Relaxed structures: AlAs0.4375P0.5625/AlP on AlAs0.4375P0.5625(110)

Each layer is strained to the substrate's lattice, and an alloy is one quasirandom cell.

Bulk AlP, strained in its (110) plane (AlP), relaxed in r2SCAN+rVV10:
{"group": "Imm2", "cell": {"a": 3.828, "b": 3.926, "c": 5.552}, "sites": [["Al", "2a", 0, 0, 0.2517], ["P", "2b", 0, 0.5, 0.4983]]}

A superlattice of the two layers (64 Al, 14 As and 50 P atoms), relaxed in r2SCAN:
128
Lattice="7.8517 0 0 0 11.104 0 0 0 31.0022" pbc="T T T"
Al 7.851 0.058 0.948
Al 7.806 5.549 0.95
Al 3.971 5.562 0.937
Al 3.928 0.095 1.002
As 1.97 4.16 0.985
P 5.881 4.158 0.976
As 1.973 9.74 0.967
As 5.88 9.737 0.985
P 3.942 1.424 2.984
As 7.837 1.423 2.974
Al 2.005 2.796 3.014
Al 5.849 2.843 2.965
As 3.942 6.92 2.97
As 7.836 6.92 2.973
Al 1.963 8.334 2.953
Al 5.889 8.381 3.013
Al 3.973 0.045 4.933
P 1.969 4.163 4.948
P 5.883 4.162 4.944
As 1.971 9.737 4.939
Al 7.804 0.01 4.968
Al 3.928 5.513 4.971
Al 7.849 5.504 4.965
P 5.88 9.736 4.95
Al 1.965 2.742 6.841
Al 5.883 8.3 6.841
P 3.94 1.419 6.869
P 7.837 1.421 6.868
Al 5.886 2.785 6.879
P 3.94 6.927 6.868
P 7.837 6.926 6.868
Al 1.968 8.256 6.879
Al 3.929 0.088 8.835
Al 7.85 0.053 8.798
As 1.968 4.161 8.83
P 5.882 4.16 8.82
Al 7.804 5.548 8.801
Al 3.973 5.556 8.796
As 1.972 9.734 8.823
As 5.88 9.732 8.829
P 3.942 1.423 10.813
As 7.838 1.421 10.821
Al 5.849 2.841 10.804
As 3.941 6.92 10.825
As 7.836 6.919 10.822
Al 1.962 8.334 10.813
Al 2.005 2.796 10.861
Al 5.889 8.38 10.863
Al 3.97 0.049 12.764
Al 7.807 0.012 12.816
P 1.97 4.158 12.804
P 5.882 4.157 12.786
Al 3.928 5.516 12.827
Al 7.85 5.504 12.814
As 1.972 9.739 12.796
P 5.879 9.736 12.802
P 3.933 1.402 14.711
P 7.845 1.403 14.731
Al 1.964 2.753 14.714
Al 5.887 2.767 14.715
P 3.933 6.932 14.73
P 7.844 6.931 14.716
Al 1.966 8.277 14.75
Al 5.885 8.311 14.708
P 1.962 4.165 16.626
P 5.889 4.166 16.632
Al 3.927 5.528 16.642
Al 7.85 5.532 16.635
P 1.962 9.714 16.638
P 5.889 9.714 16.623
Al 3.927 11.08 16.62
Al 7.851 11.082 16.633
P 0.001 1.387 18.544
P 3.925 1.385 18.536
Al 1.963 2.758 18.539
Al 5.889 2.754 18.541
P 0 6.942 18.545
P 3.925 6.942 18.548
Al 5.888 8.311 18.54
Al 1.963 8.312 18.552
P 1.963 4.164 20.454
P 5.888 4.163 20.456
Al 0 5.533 20.457
Al 3.926 5.533 20.459
P 1.963 9.719 20.463
P 5.888 9.718 20.454
Al 0 11.086 20.459
Al 3.926 11.087 20.456
P 0 1.391 22.371
P 3.926 1.39 22.372
Al 1.963 2.759 22.368
Al 5.889 2.759 22.373
P -0.001 6.94 22.371
P 3.926 6.94 22.371
Al 1.963 8.31 22.373
Al 5.888 8.31 22.368
P 1.963 4.165 24.281
P 5.888 4.164 24.289
Al 0 5.534 24.286
Al 3.926 5.534 24.284
P 1.963 9.72 24.283
P 5.889 9.719 24.28
Al 0 11.087 24.284
Al 3.926 11.088 24.288
P 0.001 1.388 26.199
P 3.925 1.387 26.208
Al 1.963 2.758 26.194
Al 5.889 2.756 26.205
P 0 6.944 26.198
P 3.925 6.944 26.195
Al 1.963 8.314 26.194
Al 5.888 8.312 26.192
P 1.962 4.17 28.1
P 5.889 4.169 28.116
Al 3.927 5.531 28.104
Al 7.85 5.534 28.11
P 1.962 9.718 28.109
P 5.889 9.718 28.104
Al 3.928 11.084 28.126
Al 7.849 11.085 28.112
P 3.934 1.407 30.031
P 7.844 1.409 30.01
Al 1.964 2.747 29.997
Al 5.887 2.777 30.038
P 3.933 6.936 30.012
P 7.845 6.935 30.026
Al 1.966 8.29 30.003
Al 5.886 8.3 30.003
